Relaxed point defects in Zn5Mg3Pt4O16 (P2)

Each is one defect in a periodic cell, named by the atoms that it adds and removes. Nearby atoms may have rearranged, and its site needn't be the most stable one. Unless it was free, the lattice is the bulk crystal's, which may come from another functional.

Pt in place of one Mg atom (Mg11O64Pt17Zn20, charge +1, atomic moments summing to 0.9 μB), loosely relaxed in r2SCAN:
112
Lattice="0 12.0089 0 -6.0161 6.0045 -8.5191 -6.0395 6.0045 8.5147" pbc="T T T"
Zn -6.014 7.369 -8.513
O -6.128 7.563 -6.437
O -6.138 13.538 -6.433
Pt -7.499 15.025 -6.378
Mg -7.458 18.02 -6.383
O -6.133 10.514 -6.321
O -6.112 16.487 -6.311
Zn -4.493 7.444 -5.362
Zn -4.516 13.55 -5.369
O -7.565 9.204 -4.356
O -7.737 12.043 -4.367
O -7.536 15.179 -4.354
Pt -6.019 10.588 -4.266
Pt -9.036 16.571 -4.253
Mg -6.02 16.58 -4.26
O -7.557 17.943 -4.33
O -4.482 5.895 -4.192
O -4.445 11.885 -4.2
O -4.501 15.137 -4.168
O -4.326 9.021 -4.14
Zn -7.548 13.58 -3.162
Zn -7.522 19.492 -3.162
O -9.194 10.519 -2.252
O -3.145 4.481 -2.243
O -5.897 10.466 -2.224
O -3.106 10.483 -2.229
O -9.173 16.516 -2.231
O -5.925 16.47 -2.208
Mg -4.573 5.988 -2.137
O -5.902 7.539 -2.083
Pt -4.497 8.981 -2.124
Mg -4.534 12.007 -2.113
O -5.912 13.516 -2.101
Pt -4.548 15 -2.144
O -3.129 7.494 -2.018
O -9.189 13.529 -2.027
O -3.135 13.509 -2.034
O -9.174 19.53 -2.033
Zn -1.507 4.493 -1.091
Zn -7.582 10.486 -1.082
Zn -1.477 10.487 -1.053
Zn -7.522 16.494 -1.083
O -4.46 6.066 -0.09
O -4.499 8.874 -0.108
O -10.489 12.073 -0.078
O -4.452 12.058 -0.082
O -10.522 14.882 -0.102
O -4.498 14.865 -0.127
O -10.492 18.083 -0.075
O -10.526 20.883 -0.116
Zn -6.025 7.365 -0.001
Zn -0.009 7.373 0
Pt -3.017 7.464 0.008
Zn -6.023 13.367 -0.012
Pt -9.04 13.466 -0.008
Pt -3.012 13.465 -0.004
Pt -9.044 19.476 -0.009
O -1.542 2.873 0.112
O -1.572 6.063 0.081
O -7.561 8.876 0.096
O -1.537 8.872 0.125
O -7.592 12.066 0.056
O -1.563 12.075 0.088
O -7.557 14.872 0.101
O -7.597 18.078 0.07
Zn -4.546 16.49 1.048
Zn -4.517 10.485 1.093
Zn -10.495 16.504 1.059
Zn -10.557 22.499 1.076
O -2.906 7.543 2.026
O -8.892 13.505 2.011
O -2.882 13.532 2.023
O -8.907 19.521 2.018
Pt -1.507 3.014 2.111
Mg -1.504 6.041 2.119
O -6.128 7.545 2.068
Pt -7.5 9.012 2.124
Mg -7.469 12.001 2.12
O -6.121 13.533 2.062
Pt -7.488 15.002 2.119
Mg -7.463 18.017 2.121
O -2.913 4.508 2.22
O -8.909 10.499 2.226
O -6.122 10.476 2.197
O -2.878 10.517 2.243
O -8.889 16.498 2.238
O -6.122 16.478 2.194
Zn -4.534 7.533 3.201
Zn -4.532 13.507 3.197
O -7.54 9.145 4.146
O -7.504 15.144 4.148
Pt -3.093 4.582 4.243
Pt -9.043 10.538 4.248
O -7.575 11.916 4.178
O -7.563 17.94 4.174
O -4.55 5.936 4.328
Mg -6.034 10.581 4.257
O -4.5 11.927 4.331
Pt -8.983 16.523 4.264
Mg -6.037 16.583 4.253
O -4.515 9.164 4.37
O -4.53 15.147 4.358
Zn -7.528 7.515 5.313
Zn -7.535 13.5 5.311
O -5.945 10.491 6.315
O -5.945 16.485 6.311
Mg -4.612 6.018 6.391
Pt -4.567 9.024 6.393
Mg -4.595 12.016 6.385
O -5.938 13.548 6.443
Pt -4.569 15.017 6.384
O -5.943 7.559 6.452

Pt in place of one Zn atom (Mg12O64Pt17Zn19, charge +2), loosely relaxed in r2SCAN:
112
Lattice="0 12.0089 0 -6.0161 6.0045 -8.5191 -6.0395 6.0045 8.5147" pbc="T T T"
O -6.112 7.53 -6.49
Pt -7.508 9.022 -6.364
Mg -7.461 12.027 -6.379
O -6.116 13.558 -6.447
Pt -7.496 15.02 -6.39
O -6.123 10.48 -6.305
O -6.131 16.505 -6.316
Mg -7.501 17.999 -6.346
Zn -4.437 7.506 -5.286
Zn -4.511 13.512 -5.32
O -7.539 9.15 -4.364
O -7.542 15.158 -4.366
Pt -3.015 4.545 -4.262
Pt -9.035 10.556 -4.256
Mg -6.018 10.588 -4.251
O -7.557 11.921 -4.332
Mg -6.028 16.576 -4.254
O -7.561 17.933 -4.325
O -4.494 5.913 -4.194
O -4.506 9.151 -4.169
O -4.475 11.92 -4.192
O -4.513 15.154 -4.156
Zn -7.52 13.515 -3.214
Zn -7.54 19.514 -3.175
O -3.15 4.497 -2.241
O -9.164 10.505 -2.231
O -5.921 10.48 -2.205
O -3.138 10.505 -2.236
O -9.181 16.496 -2.247
O -5.928 16.482 -2.204
Mg -4.583 6.009 -2.134
O -5.923 7.548 -2.082
Pt -4.546 9.008 -2.137
Mg -4.583 12.009 -2.143
O -5.928 13.546 -2.073
Pt -4.556 15.013 -2.134
O -3.145 7.512 -2.033
O -9.173 13.522 -2.034
O -3.152 13.515 -2.022
O -9.179 19.526 -2.029
Zn -1.502 4.572 -1.14
Zn -1.487 10.426 -1.13
Zn -7.509 10.468 -1.088
Zn -7.518 16.504 -1.086
O -4.455 6.065 -0.08
O -4.493 8.871 -0.121
O -10.548 12.119 -0.078
O -4.448 12.07 -0.077
O -10.564 14.859 -0.106
O -4.489 14.865 -0.109
O -10.489 18.073 -0.092
O -10.519 20.892 -0.117
Pt -0.006 1.444 -0.003
Zn -6.029 7.368 -0.004
Zn 0 7.378 -0.001
Pt -3.015 7.465 -0.007
Zn -6.028 13.365 -0.004
Pt -9.017 13.469 -0.01
Pt -3.033 13.47 0.001
Pt -9.043 19.474 -0.003
O -1.493 2.855 0.099
O -1.568 6.065 0.085
O -7.566 8.871 0.114
O -1.539 8.884 0.11
O -7.607 12.069 0.069
O -1.51 12.115 0.07
O -7.568 14.867 0.102
O -7.602 18.074 0.072
Zn -4.547 10.469 1.08
Zn -4.537 16.504 1.077
Zn -10.555 16.576 1.13
Zn -10.569 22.438 1.121
O -2.877 7.519 2.019
O -8.905 13.517 2.013
O -2.884 13.522 2.026
O -8.911 19.523 2.023
O -6.134 7.548 2.074
Pt -7.51 9.009 2.129
Mg -7.472 12.009 2.134
O -6.129 13.546 2.066
Pt -7.5 15.013 2.127
Mg -7.473 18.018 2.125
O -2.874 4.489 2.239
O -8.917 10.507 2.227
O -6.134 10.48 2.197
O -2.892 10.506 2.224
O -8.906 16.506 2.232
O -6.127 16.482 2.196
Zn -4.516 7.506 3.166
Zn -4.536 13.515 3.206
O -7.541 15.154 4.149
O -7.549 9.151 4.162
Mg -6.038 10.588 4.243
O -7.58 11.921 4.183
Mg -6.027 16.577 4.246
O -7.562 17.923 4.186
O -4.495 5.926 4.316
Pt -3.021 10.556 4.25
O -4.498 11.921 4.323
Pt -9.04 16.554 4.254
O -4.516 9.15 4.358
O -4.514 15.158 4.36
Zn -7.544 13.513 5.312
Zn -7.619 19.515 5.278
Mg -4.555 5.99 6.338
O -5.933 10.481 6.298
O -5.924 16.505 6.309
Pt -4.548 9.024 6.358
Mg -4.595 12.027 6.371
O -5.941 13.558 6.441
Pt -4.559 15.019 6.384
O -5.943 7.53 6.482

Pt in place of one Zn atom (Mg12O64Pt17Zn19, charge +1, atomic moments summing to 0.9 μB), loosely relaxed in r2SCAN:
112
Lattice="0 12.0089 0 -6.0161 6.0045 -8.5191 -6.0395 6.0045 8.5147" pbc="T T T"
Mg -7.463 12.02 -6.379
O -6.116 13.554 -6.443
Pt -7.491 15.022 -6.385
O -6.143 7.548 -6.278
Pt -7.506 9.017 -6.333
O -6.12 10.48 -6.293
O -6.119 16.499 -6.306
Mg -7.472 18.019 -6.326
Zn -4.46 7.514 -5.263
Zn -4.509 13.513 -5.319
O -7.532 15.162 -4.361
O -7.547 9.165 -4.333
Pt -3.008 10.55 -4.261
O -7.56 11.923 -4.331
Pt -9.028 16.566 -4.266
O -7.553 17.927 -4.299
O -4.481 5.912 -4.174
Mg -6.02 10.588 -4.242
O -4.479 11.925 -4.185
O -4.503 15.152 -4.151
Mg -6.016 16.582 -4.246
O -4.507 9.16 -4.145
Zn -7.53 7.511 -3.175
Zn -7.516 13.517 -3.211
O -3.135 4.491 -2.235
O -9.178 10.511 -2.238
O -5.918 10.486 -2.193
O -3.134 10.508 -2.233
O -9.17 16.513 -2.242
O -5.917 16.479 -2.195
Mg -4.574 6.006 -2.125
O -5.917 7.549 -2.07
Pt -4.542 9.014 -2.124
Mg -4.573 12.013 -2.135
O -9.169 13.518 -2.054
O -5.92 13.548 -2.072
Pt -4.542 15.011 -2.127
O -3.142 7.515 -2.026
O -3.137 13.515 -2.015
O -9.183 19.529 -2.032
Zn -1.487 4.524 -1.113
Zn -7.524 10.476 -1.096
Zn -1.487 10.45 -1.108
Zn -7.521 16.501 -1.092
O -4.454 6.066 -0.075
O -4.485 8.871 -0.106
O -10.52 12.078 -0.11
O -4.451 12.069 -0.073
O -10.562 14.855 -0.148
O -4.481 14.869 -0.105
O -10.494 18.067 -0.091
O -10.526 20.888 -0.121
Pt 0 1.411 -0.001
Zn -6.029 7.368 -0.004
Zn -0.001 7.373 -0.001
Pt -3.01 7.462 0
Zn -6.028 13.369 -0.004
Pt -9.031 13.463 -0.026
Pt -3.025 13.462 0.017
Pt -9.048 19.472 -0.009
O -1.494 2.846 0.14
O -1.563 6.058 0.083
O -7.573 8.872 0.098
O -1.533 8.88 0.113
O -7.605 12.069 0.065
O -1.537 12.077 0.103
O -7.577 14.87 0.098
O -7.603 18.075 0.067
Zn -4.53 10.476 1.088
Zn -10.57 16.536 1.106
Zn -4.535 16.502 1.084
Zn -10.569 22.46 1.101
O -2.874 7.522 2.023
O -8.919 13.516 2.006
O -2.888 13.52 2.045
O -8.915 19.525 2.017
O -6.14 7.548 2.063
Pt -7.513 9.015 2.117
Mg -7.482 12.013 2.127
O -6.136 13.547 2.065
Pt -7.514 15.011 2.121
Mg -7.482 18.015 2.116
O -2.885 4.506 2.235
O -8.921 10.51 2.224
O -6.136 10.485 2.185
O -2.877 10.513 2.229
O -8.921 16.502 2.226
O -6.138 16.479 2.188
Zn -4.527 7.511 3.167
Zn -4.54 13.516 3.203
O -7.548 9.159 4.137
O -7.552 15.152 4.144
Mg -6.036 10.587 4.234
O -7.576 11.925 4.176
Mg -6.039 16.581 4.238
O -7.575 17.92 4.165
Pt -3.027 4.557 4.258
O -4.501 5.917 4.29
O -4.509 9.164 4.326
Pt -9.047 10.55 4.253
O -4.496 11.922 4.322
O -4.523 15.162 4.354
Zn -7.546 13.512 5.311
Zn -7.596 19.524 5.254
Mg -4.584 6.009 6.318
O -5.913 7.549 6.271
Pt -4.549 9.018 6.326
O -5.936 10.48 6.286
O -5.937 16.499 6.299
Mg -4.593 12.019 6.372
O -5.941 13.554 6.437
Pt -4.565 15.021 6.377
